Relaxed point defects in InGa4As5 (P21)

Each is one defect in a periodic cell, named by the atoms that it adds and removes. Nearby atoms may have rearranged, and its site needn't be the most stable one. Unless it was free, the lattice is the bulk crystal's, which may come from another functional.

One interstitial As atom (As31Ga24In6, charge -3), loosely relaxed in r2SCAN+rVV10:
61
Lattice="6.9922 -6.6595 0.0005 -3.5 0 10.0986 -6.9922 -13.319 -0.0005" pbc="T T T"
Ga 4.648 -6.685 0.008
As -2.439 -17.558 0.064
As 4.636 -10.923 0.145
Ga 2.354 -10.046 0.092
As -5.949 -10.689 1.938
Ga -1.274 -16.693 2.006
As -1.31 -14.248 1.958
In 1.17 -13.393 1.993
In -5.786 -13.292 2.013
As -1.263 -7.508 2.017
As 5.721 -7.543 2.026
In 1.182 -6.655 2.039
As 1.148 -4.04 1.987
As 1.243 -10.762 2.082
Ga -1.184 -3.34 2.059
As -2.674 -11.115 2.405
Ga -0.802 -9.725 2.909
Ga -4.482 -10.059 3.883
As -2.391 -17.539 4.03
Ga -4.666 -16.661 3.998
Ga -2.317 -13.249 3.977
As -4.579 -14.234 4.125
Ga 2.44 -10.096 4.069
As -4.522 -7.604 4.111
Ga 4.64 -6.692 4.07
Ga -2.271 -6.634 4.065
As -2.262 -4.181 4.072
As 2.383 -7.609 4.178
Ga -0.9 -9.863 5.332
As -2.855 -11.273 5.351
As -5.961 -10.814 5.857
As 1.109 -4.238 5.911
Ga -1.224 -16.692 6.037
As -8.087 -14.181 6.018
As -1.127 -14.24 5.979
Ga 1.19 -13.437 6.036
Ga -5.783 -13.246 6.027
As 1.188 -10.972 5.952
Ga -1.134 -3.326 6.039
As -1.138 -7.519 6.055
Ga 1.144 -6.687 6.085
As -2.333 -17.574 8
In -4.724 -16.616 8.041
As -4.569 -14.01 8.013
Ga -9.287 -13.357 7.997
Ga -2.212 -13.218 7.97
In -4.51 -10.058 7.98
As -2.21 -4.214 8.048
As -1.997 -10.78 8.088
In 2.307 -10.037 8.087
As -4.607 -7.406 8.087
As 2.358 -7.411 8.095
Ga -2.276 -6.686 8.053
As -1.129 -14.265 9.923
As -8.108 -14.222 9.947
Ga -5.833 -13.325 9.99
As -5.957 -10.914 9.999
Ga -8.216 -10.07 9.978
As -1.104 -7.578 10.013
Ga -5.847 -6.728 10.081
Ga -1.188 -3.338 10.067

One interstitial As atom (As31Ga24In6, charge +2, atomic moments summing to 0.6 μB), loosely relaxed in r2SCAN+rVV10:
61
Lattice="6.9922 -6.6595 0.0005 -3.5 0 10.0986 -6.9922 -13.319 -0.0005" pbc="T T T"
Ga 4.609 -6.671 0.017
As -2.401 -17.541 0.123
As -2.205 -10.95 0.112
As 4.624 -10.836 0.139
Ga -2.202 -6.591 0.138
As 0.607 -15.152 0.46
In -5.874 -13.297 1.966
As 1.144 -10.694 1.992
As -5.851 -10.542 1.994
As 5.662 -7.501 2.046
As 1.12 -4.024 1.995
As -1.512 -14.23 2.128
Ga -1.199 -9.99 2.116
As -1.267 -7.549 2.125
In 1.187 -6.641 2.056
Ga -1.207 -3.296 2.097
Ga -1.359 -16.723 2.168
In 1.006 -13.252 2.348
Ga -4.716 -16.62 4.013
Ga 2.345 -10.012 4.024
As -2.452 -17.557 4.135
As -2.365 -10.821 4.084
Ga -4.636 -9.947 4.059
Ga 4.626 -6.699 4.102
Ga -2.302 -6.631 4.126
As -2.358 -4.186 4.064
As -4.683 -14.146 4.17
Ga -2.439 -13.255 4.171
As 2.369 -7.57 4.183
As -4.566 -7.526 4.278
As -5.906 -10.872 5.923
As 1.104 -10.865 5.933
As 1.091 -4.221 5.929
Ga -1.182 -16.666 6.011
As -1.129 -14.205 5.967
Ga -1.142 -9.961 6.031
Ga -1.174 -3.367 6.035
As -1.148 -0.913 6.024
Ga -5.89 -13.304 6.109
As -1.13 -7.508 6.073
Ga 1.16 -6.668 6.096
Ga 1.137 -13.293 6.155
Ga -2.281 -13.289 7.899
As -2.235 -17.633 7.974
Ga -9.321 -13.412 7.977
As -2.182 -10.859 8.042
In -4.633 -9.955 8.027
In -4.681 -16.685 8.069
As -4.606 -14.059 8.092
In 2.326 -9.992 8.069
As 2.324 -7.38 8.115
As -4.625 -7.341 8.148
Ga -2.277 -6.652 8.051
As -2.21 -4.204 8.07
As -0.808 -14.378 9.558
Ga -7.948 -10.262 9.876
As -8.137 -14.199 9.951
As -1.147 -7.559 10.001
Ga -5.862 -13.377 10.095
Ga -1.146 -10.007 10.072
Ga -1.172 -3.333 10.094

One interstitial As atom (As31Ga24In6, charge -2, atomic moments summing to 0.6 μB), loosely relaxed in r2SCAN+rVV10:
61
Lattice="6.9922 -6.6595 0.0005 -3.5 0 10.0986 -6.9922 -13.319 -0.0005" pbc="T T T"
As -2.421 -17.555 0.049
Ga 2.376 -10.023 0.047
As 4.639 -10.931 0.133
As -5.962 -10.697 1.9
Ga -1.275 -16.682 1.993
As -1.302 -14.242 1.996
In 1.17 -13.38 2.001
In -5.782 -13.302 2.014
As 1.215 -10.748 2.045
As -1.26 -7.531 2.022
As 5.725 -7.543 2.018
In 1.181 -6.655 2.03
As 1.152 -4.04 1.964
Ga -1.18 -3.336 2.049
As -2.703 -11.204 2.499
Ga -0.842 -9.768 2.917
Ga -4.574 -10.032 3.852
As -2.386 -17.543 4.008
Ga -4.667 -16.677 3.984
Ga 2.438 -10.073 4.032
As -4.595 -14.249 4.138
Ga -2.327 -13.302 4.06
As -4.523 -7.587 4.113
Ga 4.653 -6.694 4.06
Ga -2.267 -6.63 4.052
As -2.267 -4.181 4.054
As 2.391 -7.594 4.162
As -2.915 -11.238 5.378
Ga -0.92 -9.847 5.414
As -5.944 -10.843 5.849
As 1.202 -10.951 5.935
As 1.115 -4.232 5.903
Ga -1.219 -16.693 5.999
As -8.095 -14.188 6.016
As -1.103 -14.241 6.013
Ga 1.205 -13.41 6.038
Ga -5.795 -13.282 6.042
As -1.12 -7.488 6.044
Ga -1.135 -3.333 6.026
Ga 1.173 -6.677 6.08
As -2.307 -17.569 7.982
In -4.707 -16.609 8.029
As -4.579 -13.998 8.044
Ga -9.28 -13.354 7.996
Ga -2.221 -13.26 7.997
As -2.028 -10.822 8.048
In -4.542 -10.047 7.994
Ga -2.27 -6.682 8.046
As -2.196 -4.216 8.04
In 2.327 -10.035 8.083
As -4.602 -7.4 8.084
As 2.37 -7.409 8.091
As -1.123 -14.262 9.941
As -8.102 -14.214 9.947
Ga -5.834 -13.31 10.038
Ga -8.205 -10.065 9.963
As -1.095 -7.567 9.999
As -5.938 -10.88 10.073
Ga -5.841 -6.732 10.082
Ga 1.162 -6.68 10.097
Ga -1.168 -3.333 10.052

One interstitial Ga atom (As30Ga25In6, charge +3), relaxed in r2SCAN+rVV10:
61
Lattice="6.9922 -6.6595 0.0005 -3.5 0 10.0986 -6.9922 -13.319 -0.0005" pbc="T T T"
Ga 4.628 -6.714 0
As -2.412 -17.571 0.08
As -2.361 -10.851 0.125
As 4.584 -10.817 0.106
As -1.316 -14.375 2.036
In 1.304 -13.513 2.03
In -5.87 -13.367 2.033
As -5.854 -10.739 2
As 1.08 -10.668 1.988
Ga -1.219 -9.5 2.047
As 5.655 -7.544 2.046
As -1.296 -7.177 2.047
In 1.26 -6.591 2.038
As 1.122 -3.991 1.993
Ga -1.24 -16.979 2.093
Ga -1.161 -11.969 2.08
Ga -1.235 -3.331 2.084
Ga -4.689 -16.662 4.018
As -2.345 -10.825 4.042
Ga -4.705 -10.024 4.015
As -2.411 -17.56 4.115
Ga 2.318 -10.005 4.069
Ga 4.635 -6.718 4.103
As -2.38 -4.156 4.084
As -4.666 -14.212 4.179
Ga -2.4 -13.451 4.17
As -4.571 -7.574 4.233
As 2.357 -7.561 4.178
Ga -2.344 -6.594 4.176
As 1.089 -4.218 5.931
Ga -1.16 -16.678 6.025
As -5.886 -10.89 5.95
As 1.124 -10.899 5.962
Ga -1.101 -9.99 6.034
As -8.141 -14.194 6.053
As -1.117 -14.214 6.069
Ga -5.874 -13.329 6.102
Ga 1.153 -13.332 6.116
As -1.131 -7.533 6.061
Ga 1.15 -6.656 6.093
Ga -1.171 -3.327 6.052
Ga -9.299 -13.324 8.013
Ga -2.308 -13.33 8.017
As -2.201 -10.895 8.01
In -4.619 -9.978 8.04
Ga -2.293 -6.659 8.038
As -2.188 -17.541 8.054
In -4.655 -16.684 8.061
As -4.623 -14.057 8.069
In 2.349 -9.961 8.078
As -4.626 -7.37 8.113
As 2.356 -7.356 8.093
As -2.207 -4.217 8.065
As -1.085 -14.233 9.923
As -8.17 -14.212 9.98
Ga -5.896 -13.462 10.029
Ga -1.179 -9.996 10.013
As -1.151 -7.557 9.982
Ga -5.865 -6.571 10.046
Ga -8.196 -10.024 10.09
Ga -1.172 -3.342 10.085

One interstitial Ga atom (As30Ga25In6, charge +1), relaxed in r2SCAN+rVV10:
61
Lattice="6.9922 -6.6595 0.0005 -3.5 0 10.0986 -6.9922 -13.319 -0.0005" pbc="T T T"
Ga -2.351 -13.307 0.018
Ga 0.001 -8.766 0.035
Ga -2.37 -6.656 0.019
Ga 4.725 -6.594 0.028
As -2.365 -17.478 0.108
As 4.701 -10.878 0.112
As -2.378 -10.847 0.107
As -1.299 -14.157 2.048
In -5.822 -13.29 2.029
In 1.158 -13.287 2.02
As -5.865 -10.668 1.959
As 1.148 -10.66 2.017
As 1.137 -3.994 1.985
Ga -1.211 -16.607 2.07
As -1.32 -7.517 2.098
As 5.706 -7.514 2.052
In 1.189 -6.595 2.097
Ga -1.199 -3.3 2.09
Ga -1.273 -10.029 2.178
As -2.374 -17.495 4.036
Ga -4.661 -16.649 4.005
Ga -4.687 -9.955 3.967
Ga 2.349 -9.955 4.029
Ga -2.359 -13.334 4.084
As -2.423 -10.867 4.131
Ga -2.364 -6.609 4.144
Ga 4.674 -6.638 4.083
As -2.358 -4.154 4.067
As -4.618 -14.206 4.157
As -4.621 -7.507 4.169
As 2.407 -7.513 4.201
As -5.968 -10.903 5.805
As 1.097 -10.851 5.924
As 1.113 -4.187 5.929
Ga -1.219 -16.639 6.007
As -8.132 -14.17 6.04
As -1.163 -14.18 6.033
Ga -1.167 -9.965 6.037
As -1.116 -7.506 6.043
Ga -1.153 -3.31 6.024
Ga -5.841 -13.344 6.075
Ga 1.11 -13.285 6.051
Ga 1.168 -6.627 6.106
In -4.753 -10.068 7.902
As -2.205 -17.51 8.046
Ga -9.266 -13.304 8.028
Ga -2.29 -13.303 8.019
In 2.35 -9.956 8.045
Ga -2.267 -6.633 8.019
In -4.656 -16.606 8.059
As -4.632 -13.983 8.1
As -2.2 -10.841 8.064
As -4.65 -7.371 8.059
As 2.378 -7.339 8.106
As -2.191 -4.184 8.051
As -8.113 -14.183 9.981
As -1.135 -14.18 9.975
As -1.06 -7.5 10.003
Ga -8.151 -9.968 10.062
Ga -1.035 -10.013 10.09
Ga -1.148 -3.312 10.076

One interstitial Ga atom (As30Ga25In6, charge +2, atomic moments summing to 0.7 μB), relaxed in r2SCAN+rVV10:
61
Lattice="6.9922 -6.6595 0.0005 -3.5 0 10.0986 -6.9922 -13.319 -0.0005" pbc="T T T"
Ga 4.627 -6.723 0.001
As -2.417 -17.597 0.078
As -2.38 -10.843 0.102
As 4.591 -10.812 0.099
As -1.293 -14.427 2.042
In 1.305 -13.473 2.037
In -5.856 -13.365 2.033
As -5.855 -10.743 1.994
As 1.117 -10.665 1.988
In 1.247 -6.589 2.04
As 1.128 -3.991 1.995
Ga -1.248 -16.942 2.08
Ga -1.159 -11.983 2.067
Ga -1.233 -9.513 2.054
As 5.661 -7.544 2.051
As -1.304 -7.181 2.05
Ga -1.232 -3.333 2.085
Ga -4.679 -16.667 4.02
Ga -4.701 -10.026 4.017
As -2.407 -17.573 4.109
As -2.362 -10.824 4.057
Ga 2.317 -9.993 4.051
Ga 4.635 -6.719 4.109
As -2.382 -4.156 4.088
As -4.651 -14.223 4.177
Ga -2.379 -13.446 4.153
As -4.572 -7.577 4.233
As 2.356 -7.555 4.18
Ga -2.347 -6.594 4.179
As -5.895 -10.901 5.939
As 1.108 -10.894 5.944
As 1.089 -4.212 5.932
Ga -1.17 -16.685 6.026
Ga -1.13 -9.987 6.038
As -8.135 -14.2 6.057
As -1.125 -14.219 6.074
Ga -5.859 -13.342 6.101
Ga 1.147 -13.331 6.109
As -1.124 -7.527 6.063
Ga 1.155 -6.65 6.099
Ga -1.171 -3.33 6.051
Ga -9.291 -13.332 8.021
Ga -2.304 -13.326 8.028
As -2.206 -10.886 8.03
In -4.639 -9.974 8.031
Ga -2.292 -6.653 8.032
As -2.202 -17.548 8.052
In -4.666 -16.683 8.07
As -4.623 -14.057 8.082
In 2.338 -9.969 8.059
As -4.626 -7.361 8.107
As 2.361 -7.364 8.094
As -2.213 -4.211 8.064
As -1.084 -14.227 9.931
As -8.157 -14.222 9.98
Ga -1.174 -9.98 10.032
As -1.157 -7.546 9.98
Ga -5.864 -6.57 10.045
Ga -5.886 -13.441 10.053
Ga -8.193 -10.017 10.079
Ga -1.168 -3.346 10.083

One interstitial In atom (As30Ga24In7, charge +3), relaxed in r2SCAN+rVV10:
61
Lattice="6.9922 -6.6595 0.0005 -3.5 0 10.0986 -6.9922 -13.319 -0.0005" pbc="T T T"
Ga -2.309 -6.666 0.017
Ga 4.453 -6.712 0.038
As -2.402 -17.492 0.095
Ga -2.323 -13.292 0.05
As -2.33 -10.86 0.116
As 4.616 -10.883 0.108
As -1.273 -14.176 2.045
In 1.187 -13.306 2.033
As -5.854 -10.696 1.997
As 1.148 -10.696 2.003
As -1.292 -7.54 2.041
As 5.691 -7.548 2.024
As 1.134 -4.038 1.99
Ga -1.245 -16.601 2.118
Ga -1.178 -9.975 2.068
In 1.15 -6.664 2.074
Ga -1.222 -3.366 2.059
In -5.734 -13.449 2.262
Ga -4.651 -16.691 3.996
Ga 2.353 -10 4.005
As -2.363 -4.215 4.039
As -2.372 -17.542 4.057
Ga -2.249 -13.297 4.089
As -2.308 -10.848 4.057
Ga -4.559 -9.977 4.105
Ga -2.316 -6.683 4.073
Ga 4.654 -6.671 4.057
As 2.408 -7.557 4.183
As -4.595 -7.542 4.171
As -4.473 -14.257 4.31
Ga -1.113 -16.599 5.909
As -8.027 -14.243 5.915
As -5.871 -10.875 5.933
As 1.134 -10.865 5.924
As 1.107 -4.23 5.894
Ga -1.128 -9.988 6.037
As -1.112 -7.532 6.04
Ga -1.163 -3.386 5.986
As -1.103 -14.163 6.058
Ga -5.79 -13.3 6.129
Ga 1.184 -13.318 6.106
Ga 1.161 -6.655 6.075
Ga -9.15 -13.388 7.843
As -2.155 -17.494 8.02
In -4.693 -16.55 7.964
Ga -2.258 -13.312 8.039
As -2.188 -10.875 8.04
Ga -2.292 -6.669 7.997
As -2.185 -4.216 8.026
As -4.608 -13.971 8.143
In -4.629 -9.968 8.067
In 2.345 -10.022 8.09
As -4.617 -7.361 8.099
As 2.397 -7.365 8.101
In -3.474 -18.825 10.041
As -8.105 -14.173 9.979
As -1.095 -14.164 9.988
As -1.238 -7.604 9.982
Ga -1.155 -10.056 10.078
Ga -8.044 -9.923 10.079
Ga -1.263 -3.303 10.062

One interstitial In atom (As30Ga24In7, charge +1), relaxed in r2SCAN+rVV10:
61
Lattice="6.9922 -6.6595 0.0005 -3.5 0 10.0986 -6.9922 -13.319 -0.0005" pbc="T T T"
Ga -2.352 -13.336 0.018
Ga 2.527 -10.045 0.013
In -0.011 -8.824 0.014
Ga -2.372 -6.694 0.017
Ga 4.753 -6.601 0.025
As -2.358 -17.489 0.106
As -2.376 -10.879 0.112
As -2.246 -4.261 0.116
As -5.863 -10.689 1.95
As -1.293 -14.174 2.047
In -5.819 -13.312 2.028
In 1.17 -13.324 2.018
As 1.171 -10.705 2.04
As 1.142 -4.017 1.985
Ga -1.208 -16.62 2.068
As -1.347 -7.527 2.145
As 5.713 -7.536 2.052
In 1.185 -6.615 2.107
Ga -1.19 -3.323 2.103
Ga -1.279 -10.069 2.232
As -2.379 -17.52 4.024
Ga -4.659 -16.674 4.001
Ga -4.69 -9.972 3.957
Ga 2.352 -9.967 4.044
As -4.614 -14.234 4.149
Ga -2.362 -13.363 4.083
Ga 4.678 -6.659 4.079
As -2.361 -4.167 4.078
As -2.441 -10.9 4.17
As -4.637 -7.53 4.179
As 2.41 -7.528 4.208
Ga -2.39 -6.615 4.171
As -6.001 -10.949 5.754
As 1.085 -10.856 5.929
As 1.116 -4.207 5.928
Ga -1.238 -16.67 6
As -8.13 -14.197 6.035
As -1.179 -14.216 6.025
Ga 1.071 -13.286 6.026
Ga -1.148 -3.332 6.027
Ga -5.841 -13.382 6.065
Ga -1.174 -9.974 6.058
As -1.123 -7.52 6.052
Ga 1.164 -6.646 6.109
In -4.788 -10.121 7.84
As -2.204 -17.538 8.046
Ga -9.26 -13.33 8.02
Ga -2.289 -13.33 8.011
In 2.359 -9.975 8.044
As -4.683 -7.384 8.006
Ga -2.271 -6.652 8.024
In -4.651 -16.623 8.056
As -4.633 -14.001 8.097
As -2.193 -10.872 8.079
As 2.387 -7.359 8.102
As -2.185 -4.205 8.052
As -8.113 -14.205 9.978
As -1.138 -14.208 9.966
As -1.017 -7.501 10.011
Ga -8.145 -9.994 10.057
Ga -1.146 -3.333 10.075

One interstitial In atom (As30Ga24In7, charge +2, atomic moments summing to 0.7 μB), relaxed in r2SCAN+rVV10:
61
Lattice="6.9922 -6.6595 0.0005 -3.5 0 10.0986 -6.9922 -13.319 -0.0005" pbc="T T T"
Ga -2.346 -13.338 0.015
Ga 2.538 -10.06 0.003
In -0.008 -8.837 0.018
Ga -2.389 -6.671 0.02
Ga 4.754 -6.603 0.033
As -2.367 -17.498 0.104
As -2.373 -10.87 0.112
As -2.235 -4.247 0.116
As -5.864 -10.691 1.949
As -1.306 -14.186 2.044
In -5.823 -13.312 2.026
In 1.148 -13.338 2.015
As 1.158 -10.704 2.026
As 1.144 -4.002 1.984
Ga -1.213 -16.635 2.066
As -1.325 -7.531 2.11
As 5.702 -7.533 2.058
In 1.2 -6.59 2.123
Ga -1.187 -3.315 2.109
Ga -1.293 -10.075 2.237
As -2.377 -17.519 4.028
Ga -4.654 -16.666 4.002
Ga -4.688 -9.978 3.951
Ga 2.346 -9.975 4.043
Ga -2.365 -13.37 4.081
Ga 4.676 -6.656 4.088
As -2.362 -4.176 4.07
As -4.621 -14.226 4.153
As -2.439 -10.907 4.175
As -4.621 -7.538 4.163
As 2.413 -7.539 4.209
Ga -2.379 -6.618 4.174
As -6.003 -10.947 5.758
As 1.094 -10.873 5.937
As 1.118 -4.204 5.922
Ga -1.243 -16.663 6.006
As -8.139 -14.197 6.041
As -1.174 -14.205 6.038
Ga 1.08 -13.308 6.017
As -1.107 -7.526 6.039
Ga -1.144 -3.332 6.023
Ga -5.848 -13.386 6.073
Ga -1.162 -9.977 6.057
Ga 1.172 -6.638 6.103
In -4.795 -10.122 7.838
As -2.203 -17.538 8.05
Ga -9.268 -13.327 8.026
Ga -2.304 -13.328 8.024
In 2.369 -9.97 8.037
As -4.649 -7.372 8.043
Ga -2.251 -6.63 7.999
In -4.653 -16.635 8.055
As -4.637 -14.01 8.098
As -2.203 -10.861 8.082
As 2.372 -7.359 8.103
As -2.177 -4.194 8.05
As -8.113 -14.194 9.98
As -1.141 -14.204 9.969
As -1.055 -7.519 10.003
Ga -8.15 -9.99 10.057
Ga -1.144 -3.319 10.075

In in place of one As atom (As29Ga24In7, charge -1, atomic moments summing to 0.6 μB), relaxed in r2SCAN+rVV10:
60
Lattice="6.9922 -6.6595 0.0005 -3.5 0 10.0986 -6.9922 -13.319 -0.0005" pbc="T T T"
Ga -2.335 -13.31 0.034
Ga 4.65 -6.68 0.023
As -2.417 -17.557 0.083
As -2.367 -10.853 0.077
As 4.625 -10.863 0.112
As -5.944 -10.713 1.925
Ga -1.262 -16.68 2.016
As -1.32 -14.246 2.04
In 1.112 -13.289 2.03
As 1.135 -10.665 1.992
Ga -1.186 -9.876 1.994
As -1.296 -7.461 2.017
As 5.705 -7.55 2.047
In 1.178 -6.661 2.029
As 1.128 -4.05 1.981
In -5.807 -13.326 2.066
Ga -1.217 -3.345 2.086
Ga -4.731 -9.948 3.882
As -2.363 -17.535 4.045
Ga -4.675 -16.707 4.007
Ga 2.331 -10.003 4.03
Ga -2.338 -13.416 4.129
In -2.394 -10.903 4.061
Ga -2.355 -6.683 4.099
Ga 4.659 -6.677 4.083
As -2.365 -4.202 4.067
As -4.608 -14.293 4.178
As -4.656 -7.502 4.158
As 2.384 -7.544 4.181
As -5.873 -10.898 5.867
As 1.11 -4.215 5.939
Ga -1.146 -16.721 6.037
As -8.124 -14.19 6.048
As 1.168 -10.856 5.991
Ga -1.082 -9.957 6.024
Ga -1.163 -3.34 6.025
As -1.116 -14.275 6.065
Ga -5.817 -13.342 6.074
Ga 1.137 -13.308 6.098
As -1.117 -7.494 6.07
Ga 1.157 -6.647 6.106
Ga -9.275 -13.333 8.042
Ga -2.267 -13.333 8.016
In -4.64 -10.009 8.004
Ga -2.284 -6.651 8.044
As -2.214 -17.548 8.054
In -4.662 -16.634 8.075
As -4.624 -14.015 8.113
As -2.164 -10.871 8.05
In 2.377 -9.975 8.098
As -4.624 -7.375 8.095
As 2.369 -7.362 8.112
As -2.18 -4.203 8.068
As -8.105 -14.197 9.993
As -1.133 -14.197 9.999
As -1.115 -7.556 9.983
Ga -8.151 -9.997 10.072
Ga -1.146 -10.004 10.083
Ga -5.858 -6.646 10.086
Ga -1.159 -3.323 10.087

As in place of one Ga atom (As61Ga47In12, charge +2), relaxed in r2SCAN+rVV10:
120
Lattice="0 13.319 0 10.4844 0 10.0997 10.4921 0 -10.0981" pbc="T T T"
As 11.63 2.629 -8.094
As 9.182 5.77 -8.062
As 11.618 9.297 -8.07
As 9.185 12.448 -8.061
In 11.65 13.315 -8.073
Ga 9.271 3.314 -8.02
In 11.63 6.69 -7.995
Ga 9.262 10.003 -8.019
Ga 12.832 3.299 -6.072
Ga 12.827 10.01 -6.063
As 8.14 2.451 -6.031
Ga 8.161 6.665 -6.017
As 8.136 9.126 -6.031
Ga 8.156 13.302 -6.019
As 12.86 5.753 -5.901
As 12.866 12.452 -5.927
As 4.614 2.44 -4.171
As 4.6 9.121 -4.182
As 11.612 9.11 -4.152
As 11.607 2.448 -4.15
Ga 9.329 3.314 -4.077
Ga 16.325 3.31 -4.062
As 16.357 5.782 -4.075
Ga 4.594 6.686 -4.051
Ga 9.34 9.989 -4.084
As 9.352 12.451 -4.06
As 16.343 12.455 -4.056
Ga 11.645 -0.001 -3.999
As 9.329 5.787 -4.047
Ga 11.636 6.662 -3.979
Ga 16.332 9.993 -4.045
Ga 4.651 13.301 -4.017
Ga 15.196 0.002 -2.072
Ga 15.2 6.665 -2.082
In 5.874 9.983 -2.084
Ga 8.209 13.306 -2.075
As 8.313 2.444 -2.034
As 15.293 2.452 -2.029
In 5.835 3.256 -2.018
In 12.83 3.333 -2.013
As 5.849 5.931 -2.019
As 12.855 5.956 -1.987
Ga 8.245 6.685 -2.038
As 8.329 9.121 -2.028
As 15.294 9.111 -2.027
In 12.834 10.002 -2.013
As 5.855 12.602 -1.996
As 12.849 12.62 -1.993
As 2.352 5.779 -0.099
As 9.393 5.756 -0.118
As 16.363 5.782 -0.122
As 2.374 12.405 -0.116
As 16.358 12.439 -0.121
As 9.373 12.451 -0.118
Ga 11.646 0.002 0.015
Ga 2.364 3.274 -0.001
Ga 9.351 3.305 -0.002
Ga 16.334 3.336 -0.006
As 4.641 6.661 0.011
Ga 11.661 6.671 0.021
Ga 18.625 6.672 0.016
Ga 2.28 9.955 -0.006
Ga 9.362 10.014 -0.003
Ga 16.33 9.996 -0.004
Ga 4.641 13.269 0.012
Ga 18.624 13.317 0.011
As 4.624 2.409 0.126
As 11.623 2.446 0.133
As 18.599 2.444 0.129
As 4.627 9.137 0.117
As 11.62 9.115 0.132
As 18.6 9.113 0.13
In 15.145 0.004 2.021
As 8.133 2.626 2.006
As 15.127 2.627 2
As 12.687 5.779 2.045
In 8.217 6.689 2.008
In 15.152 6.66 2.036
As 8.161 9.296 2.006
As 15.125 9.281 2
As 5.687 12.405 2.033
As 12.684 12.442 2.039
In 8.15 13.312 2.026
Ga 5.778 3.271 2.072
Ga 12.78 3.328 2.085
As 5.704 5.78 2.05
Ga 5.822 9.952 2.141
Ga 12.782 9.997 2.084
Ga 9.334 3.312 4.027
Ga 16.33 3.315 4.012
Ga 9.342 10.001 4.036
Ga 16.326 9.994 3.999
As 4.642 2.451 4.071
As 11.63 2.454 4.062
Ga 4.612 6.684 4.115
Ga 11.634 6.662 4.057
As 4.628 9.132 4.095
As 11.632 9.126 4.066
Ga 4.659 13.289 4.075
Ga 11.648 13.307 4.068
As 9.359 5.768 4.17
As 16.375 5.769 4.193
As 9.37 12.446 4.168
As 16.362 12.44 4.163
As 8.11 2.444 5.944
As 8.11 9.111 5.942
Ga 12.815 3.293 6.027
As 12.82 5.767 6.02
Ga 12.813 10.007 6.018
As 12.837 12.462 6.035
Ga 8.161 6.666 6.099
Ga 8.146 13.313 6.09
Ga 11.698 6.688 7.975
As 11.778 9.121 8.044
Ga 11.698 13.302 8.028
As 11.79 2.447 8.072
In 9.32 3.321 8.088
As 9.365 5.947 8.124
In 9.306 10.005 8.086
As 9.349 12.623 8.105

As in place of one In atom (As61Ga48In11, charge +2), relaxed in r2SCAN+rVV10:
120
Lattice="0 13.319 0 10.4844 0 10.0997 10.4921 0 -10.0981" pbc="T T T"
As 11.641 0.001 -8.07
As 11.63 2.518 -8.096
As 9.2 5.734 -8.058
In 11.653 6.611 -8.071
As 11.631 9.237 -8.099
As 9.292 12.473 -8.053
Ga 9.227 3.276 -8.008
Ga 9.312 9.948 -8.007
Ga 12.813 9.943 -6.107
Ga 8.189 0.022 -5.966
As 8.122 2.472 -5.999
Ga 12.854 3.273 -6.035
Ga 8.165 6.633 -6.026
As 8.14 9.117 -6.032
As 12.808 12.468 -6.027
As 12.864 5.733 -5.94
As 4.616 2.455 -4.16
As 4.619 9.107 -4.16
As 11.614 9.116 -4.156
As 11.593 2.464 -4.13
Ga 9.321 3.353 -4.052
As 9.347 5.812 -4.051
As 16.337 5.804 -4.058
Ga 9.323 9.953 -4.059
Ga 16.314 9.97 -4.063
As 16.293 12.443 -4.077
Ga 4.678 0.007 -4.021
Ga 11.592 0.029 -4.002
Ga 16.331 3.343 -4.047
Ga 11.651 6.647 -4.017
Ga 4.654 6.659 -4.008
As 9.325 12.429 -4.017
Ga 15.215 0.014 -2.064
Ga 8.2 6.664 -2.061
Ga 15.2 6.664 -2.069
Ga 8.173 0.012 -2.031
As 8.302 2.458 -2.022
As 15.295 2.461 -2.023
In 5.845 3.351 -2.033
In 12.833 3.352 -1.993
As 5.85 5.968 -1.99
As 12.85 5.972 -1.994
As 8.298 9.111 -2.017
As 15.299 9.113 -2.022
In 5.834 9.984 -2.021
In 12.833 9.986 -2.004
As 5.81 12.611 -1.973
As 12.862 12.613 -2.027
Ga 2.386 3.277 -0.05
As 2.367 5.733 -0.108
As 9.367 5.787 -0.117
As 16.364 5.793 -0.113
As 9.371 12.44 -0.113
As 16.391 12.437 -0.096
Ga 11.638 0.009 -0.001
Ga 18.662 0.028 -0.031
Ga 9.346 3.346 0
Ga 16.323 3.349 0.002
Ga 4.633 6.648 0.016
Ga 11.634 6.668 0.015
Ga 18.639 6.652 0.023
Ga 2.337 9.952 0.019
Ga 9.344 9.994 0.002
Ga 16.333 9.984 0.007
As 2.311 12.47 -0.023
Ga 4.656 0.03 0.064
As 4.656 2.462 0.134
As 11.611 2.453 0.132
As 18.598 2.457 0.107
As 4.617 9.112 0.128
As 11.612 9.114 0.135
As 18.609 9.115 0.141
In 8.173 0.015 2.032
In 15.136 0.013 2.029
As 8.14 2.636 2.007
As 15.119 2.635 2.003
As 5.693 5.801 2.041
As 12.674 5.786 2.04
In 8.164 6.665 2.03
In 15.135 6.663 2.028
As 8.14 9.284 2.006
As 15.118 9.285 2.005
As 5.706 12.418 2.043
As 12.673 12.449 2.046
Ga 12.768 3.339 2.084
Ga 5.802 3.359 2.092
Ga 5.791 9.958 2.088
Ga 12.772 9.998 2.087
Ga 4.67 0.024 4.033
Ga 9.338 3.339 4.021
Ga 16.304 3.345 4.017
Ga 9.334 9.985 4.02
Ga 16.321 9.971 4.014
Ga 11.648 0 4.103
As 4.665 2.475 4.074
As 11.631 2.465 4.069
Ga 4.646 6.637 4.076
Ga 11.646 6.657 4.076
As 4.628 9.12 4.072
As 11.63 9.123 4.069
As 16.4 12.429 4.144
As 9.372 5.784 4.172
As 16.364 5.791 4.168
As 9.373 12.436 4.172
As 8.108 2.46 5.939
As 8.101 9.111 5.933
Ga 12.829 3.341 6.009
As 12.842 5.805 6.04
Ga 12.826 9.972 6.024
Ga 8.11 0.01 6.053
Ga 8.14 6.663 6.08
As 12.862 12.444 6.076
Ga 11.646 0.032 8.019
As 11.782 2.465 8.043
Ga 11.7 6.649 8.035
In 9.322 3.367 8.07
As 9.345 5.982 8.1
As 11.799 9.117 8.071
In 9.322 9.967 8.076
As 9.324 12.596 8.067
